Relaxed surfaces of OsGe2 (C2/m)

Miller indices refer to the conventional cell with roughly a = 9.0 Å, b = 3.1 Å, c = 7.7 Å, beta = 119.2°. A slab's termination, or an adsorbate's site, needn't be the most stable one. Unless it was free, the lattice is the bulk crystal's, which may come from another functional.

A (20-1) slab (12 Ge and 6 Os atoms), relaxed in r2SCAN:
18
Lattice="3.1126 0 0 1.5563 6.771 0 0 0 26.1045" pbc="T T F"
Ge 3.113 0.817 7.18
Ge 1.557 3.917 7.377
Os 3.113 5.776 8.258
Os 1.556 1.802 9.131
Ge 3.112 3.672 9.625
Ge 1.556 6.65 10.009
Ge 1.556 1.557 11.669
Ge 3.113 4.454 11.93
Os 1.556 6.331 12.571
Os 3.113 2.394 13.533
Ge 1.556 4.272 14.174
Ge 1.556 0.398 14.435
Ge 3.113 2.076 16.096
Ge 1.556 5.053 16.479
Os 1.557 0.152 16.974
Os 1.556 2.95 17.846
Ge 3.112 4.809 18.727
Ge 3.112 1.138 18.925

A (10-1) slab (16 Ge and 8 Os atoms), relaxed in r2SCAN:
24
Lattice="3.1126 0 0 0 8.5262 0 0 0 28.012" pbc="T T F"
Ge 0 2.391 7.336
Ge 0 5.88 7.865
Os 1.556 4.12 8.567
Os 1.556 1.331 9.165
Ge 0 7.902 9.274
Ge 0 2.995 10.266
Ge 1.556 5.336 10.741
Ge 1.556 0.328 11.427
Os 0 6.98 11.905
Os 0 4.078 12.582
Ge 1.556 2.153 13.014
Ge 1.556 5.754 13.735
Ge 0 8.052 14.277
Ge 0 3.126 14.998
Os 1.556 1.201 15.43
Os 1.556 6.826 16.107
Ge 0 4.951 16.585
Ge 0 8.469 17.271
Ge 1.556 2.284 17.746
Ge 1.556 5.903 18.738
Os 0 3.949 18.847
Os 0 1.159 19.445
Ge 1.556 7.926 20.147
Ge 1.556 2.889 20.676

A (111) slab (20 Ge and 10 Os atoms), relaxed in r2SCAN:
30
Lattice="4.7598 0 0 -2.2217 7.9189 0 0 0 25.2619" pbc="T T F"
Ge -1.605 6.137 6.959
Os 4.38 0.475 7.42
Ge 2.022 1.387 7.564
Ge -0.316 3.054 7.582
Ge 0.767 6.192 7.89
Os 2.123 4.055 8.06
Ge 2.332 7.762 9.685
Os 3.315 2.045 9.81
Ge 0.955 2.982 10.105
Ge 3.439 4.7 10.07
Os 1.061 5.66 10.483
Ge -0.178 7.824 10.57
Ge 3.575 1.451 12.18
Os 2.308 3.626 12.25
Ge -0.04 4.591 12.627
Ge 2.435 6.257 12.635
Os 0.087 7.221 13.012
Ge 1.042 1.478 13.082
Ge 2.574 3.023 14.692
Os 1.335 5.187 14.778
Ge -1.043 6.147 15.192
Ge 1.44 7.866 15.157
Os 1.302 0.883 15.452
Ge 0.063 3.086 15.576
Os 0.272 6.793 17.202
Ge 1.628 4.656 17.372
Ge 2.595 1.542 17.698
Ge -2.048 7.793 17.679
Os 0.237 2.453 17.841
Ge -0.76 4.71 18.302

A (110) slab (20 Ge and 10 Os atoms), relaxed in r2SCAN:
30
Lattice="4.7598 0 0 -1.204 6.8424 0 0 0 28.2617" pbc="T T F"
Ge 0.743 1.1 7.348
Ge -0.535 4.087 7.764
Os 3.178 1.809 8.036
Ge 1.834 3.806 8.602
Os 3.231 6.076 8.84
Ge 0.871 6.76 9.356
Ge -0.262 1.618 10.123
Os 2.112 2.372 10.805
Ge 3.387 4.62 10.781
Ge 0.853 4.333 11.648
Os 2.123 6.636 11.684
Ge 0.982 0.531 12.349
Ge 3.458 2.118 12.987
Os 1.107 2.871 13.691
Ge 2.372 5.172 13.697
Os 2.306 0.302 14.57
Ge -0.163 4.843 14.564
Ge -0.045 1.055 15.275
Ge 2.431 2.642 15.912
Os 0.086 3.38 16.578
Ge 1.356 5.682 16.614
Os 1.301 0.801 17.456
Ge 3.582 5.395 17.481
Ge 3.675 1.556 18.139
Ge 1.338 3.255 18.905
Os 3.738 3.939 19.422
Ge 0.375 6.209 19.66
Os 0.235 1.364 20.226
Ge 2.744 5.928 20.497
Ge 2.671 2.074 20.914
